Relaxed structures from a DFT study of CHCH2OH adsorbed on Co(0001)

They can include metastable forms and reference structures, such as a clean host or a free molecule. Learned potentials proposed many of the starting structures, and made any amorphous part.

A slab (C2Co64H4O, net moment 102.9 μB), relaxed in rev-vdW-DF2 with the first 32 atoms held:
71
Lattice="9.913 0 0 -4.9565 8.5849 0 0 0 22.5" pbc="T T F"
Co 0 1.431 6
Co 2.478 1.431 6
Co 4.957 1.431 6
Co 7.435 1.431 6
Co -1.239 3.577 6
Co 1.239 3.577 6
Co 3.717 3.577 6
Co 6.196 3.577 6
Co -2.478 5.723 6
Co 0 5.723 6
Co 2.478 5.723 6
Co 4.957 5.723 6
Co -3.717 7.87 6
Co -1.239 7.87 6
Co 1.239 7.87 6
Co 3.717 7.87 6
Co 1.239 0.715 8.001
Co 3.717 0.715 8.001
Co 6.196 0.715 8.001
Co 8.674 0.715 8.001
Co 0 2.862 8.001
Co 2.478 2.862 8.001
Co 4.957 2.862 8.001
Co 7.435 2.862 8.001
Co -1.239 5.008 8.001
Co 1.239 5.008 8.001
Co 3.717 5.008 8.001
Co 6.196 5.008 8.001
Co -2.478 7.154 8.001
Co 0 7.154 8.001
Co 2.478 7.154 8.001
Co 4.957 7.154 8.001
Co 0.012 1.425 10.029
Co 2.49 1.422 10.021
Co 7.445 1.426 10.041
Co -1.235 3.573 10.033
Co 3.726 3.572 10.032
Co -2.465 5.72 10.036
Co 4.97 5.717 10.021
Co -3.709 7.864 10.037
Co -1.23 7.86 10.037
Co 1.246 7.868 10.036
Co 3.727 7.861 10.031
Co 4.965 1.434 10.051
Co 1.249 3.593 10.051
Co 6.197 3.567 10.051
Co 0.018 5.713 10.059
Co 2.471 5.709 10.052
Co 1.248 0.717 11.975
Co 3.716 0.685 11.971
Co 6.203 0.717 11.979
Co 8.686 0.71 11.977
Co 0 2.84 11.957
Co 2.466 2.814 11.992
Co 4.956 2.862 12.04
Co 7.44 2.855 11.982
Co -1.24 4.993 11.975
Co 3.747 5.035 11.991
Co 6.221 5.023 11.97
Co 4.961 7.144 11.972
Co -2.474 7.151 11.982
Co 0.008 7.159 11.977
Co 2.495 7.163 11.966
Co 1.242 5.013 12.074
C 3.557 3.658 13.354
H 4.501 3.145 13.789
O 1.521 4.74 14.238
H 0.814 4.078 14.378
C 2.801 4.121 14.578
H 3.371 4.899 15.115
H 2.613 3.285 15.274

A slab (C2Co64H4O, net moment 102.9 μB), relaxed in rev-vdW-DF2 with the first 32 atoms held:
71
Lattice="9.913 0 0 -4.9565 8.5849 0 0 0 22.5" pbc="T T F"
Co 0 1.431 6
Co 2.478 1.431 6
Co 4.957 1.431 6
Co 7.435 1.431 6
Co -1.239 3.577 6
Co 1.239 3.577 6
Co 3.717 3.577 6
Co 6.196 3.577 6
Co -2.478 5.723 6
Co 0 5.723 6
Co 2.478 5.723 6
Co 4.957 5.723 6
Co -3.717 7.87 6
Co -1.239 7.87 6
Co 1.239 7.87 6
Co 3.717 7.87 6
Co 1.239 0.715 8.001
Co 3.717 0.715 8.001
Co 6.196 0.715 8.001
Co 8.674 0.715 8.001
Co 0 2.862 8.001
Co 2.478 2.862 8.001
Co 4.957 2.862 8.001
Co 7.435 2.862 8.001
Co -1.239 5.008 8.001
Co 1.239 5.008 8.001
Co 3.717 5.008 8.001
Co 6.196 5.008 8.001
Co -2.478 7.154 8.001
Co 0 7.154 8.001
Co 2.478 7.154 8.001
Co 4.957 7.154 8.001
Co 0.007 1.432 10.047
Co 4.954 1.423 10.047
Co 7.437 1.429 10.034
Co 1.242 3.57 10.046
Co 3.732 3.575 10.013
Co 6.208 3.574 10.037
Co -2.468 5.713 10.034
Co 0.003 5.722 10.033
Co 2.487 5.718 10.031
Co 4.963 5.72 10.041
Co -3.71 7.859 10.009
Co -1.232 7.878 10.046
Co 1.246 7.866 10.037
Co 3.726 7.864 10.032
Co 2.498 1.419 10.062
Co -1.223 3.568 10.058
Co 1.203 0.708 11.998
Co 6.203 0.711 11.972
Co 8.654 0.696 11.973
Co 2.465 2.889 11.995
Co 4.958 2.875 11.961
Co 7.436 2.857 11.979
Co -1.235 5.013 11.982
Co 1.244 5.035 11.97
Co 3.715 4.999 11.972
Co 6.199 5.009 11.984
Co -2.488 7.144 11.951
Co 0.004 7.147 11.97
Co 2.485 7.149 11.976
Co 4.966 7.16 11.975
Co 3.734 0.713 12.076
Co 0.013 2.855 12.053
C 1.398 2.044 13.391
H 0.487 2.599 13.832
O 3.359 0.807 14.235
H -1.834 8.451 14.366
C 2.202 1.623 14.598
H 2.615 2.502 15.12
H 1.584 1.053 15.314

A slab (C2Co64H4O, net moment 102.9 μB), relaxed in rev-vdW-DF2 with the first 32 atoms held:
71
Lattice="9.913 0 0 -4.9565 8.5849 0 0 0 22.5" pbc="T T F"
Co 0 1.431 6
Co 2.478 1.431 6
Co 4.957 1.431 6
Co 7.435 1.431 6
Co -1.239 3.577 6
Co 1.239 3.577 6
Co 3.717 3.577 6
Co 6.196 3.577 6
Co -2.478 5.723 6
Co 0 5.723 6
Co 2.478 5.723 6
Co 4.957 5.723 6
Co -3.717 7.87 6
Co -1.239 7.87 6
Co 1.239 7.87 6
Co 3.717 7.87 6
Co 1.239 0.715 8.001
Co 3.717 0.715 8.001
Co 6.196 0.715 8.001
Co 8.674 0.715 8.001
Co 0 2.862 8.001
Co 2.478 2.862 8.001
Co 4.957 2.862 8.001
Co 7.435 2.862 8.001
Co -1.239 5.008 8.001
Co 1.239 5.008 8.001
Co 3.717 5.008 8.001
Co 6.196 5.008 8.001
Co -2.478 7.154 8.001
Co 0 7.154 8.001
Co 2.478 7.154 8.001
Co 4.957 7.154 8.001
Co 0.007 1.426 10.039
Co 2.488 1.433 10.034
Co 4.962 1.43 10.037
Co 7.439 1.424 10.042
Co -1.231 3.574 10.04
Co 1.243 3.575 10.042
Co 3.723 3.566 10.039
Co 6.202 3.567 10.039
Co -2.473 5.719 10.039
Co 0.007 5.718 10.041
Co 2.487 5.719 10.04
Co 4.964 5.716 10.037
Co -3.707 7.866 10.036
Co -1.227 7.867 10.036
Co 1.247 7.869 10.043
Co 3.727 7.864 10.04
Co 1.253 0.71 11.974
Co 3.706 0.695 12.02
Co 6.21 0.706 12.012
Co 8.684 0.709 11.977
Co 0.008 2.852 11.982
Co 2.467 2.868 11.972
Co 4.963 2.879 12.042
Co 7.458 2.876 11.973
Co -1.239 5.008 11.983
Co 1.25 5.004 11.982
Co 3.728 4.997 11.977
Co 6.197 4.997 11.979
Co -0.003 7.127 11.977
Co 2.489 7.148 11.978
Co 4.969 7.147 11.977
Co -2.468 7.159 11.979
C 4.922 1.443 13.345
H 5.926 0.867 13.659
C 4.318 1.639 14.734
H 3.337 2.141 14.653
H -1.282 8.388 14.892
H 4.98 2.28 15.342
O 4.223 0.404 15.435
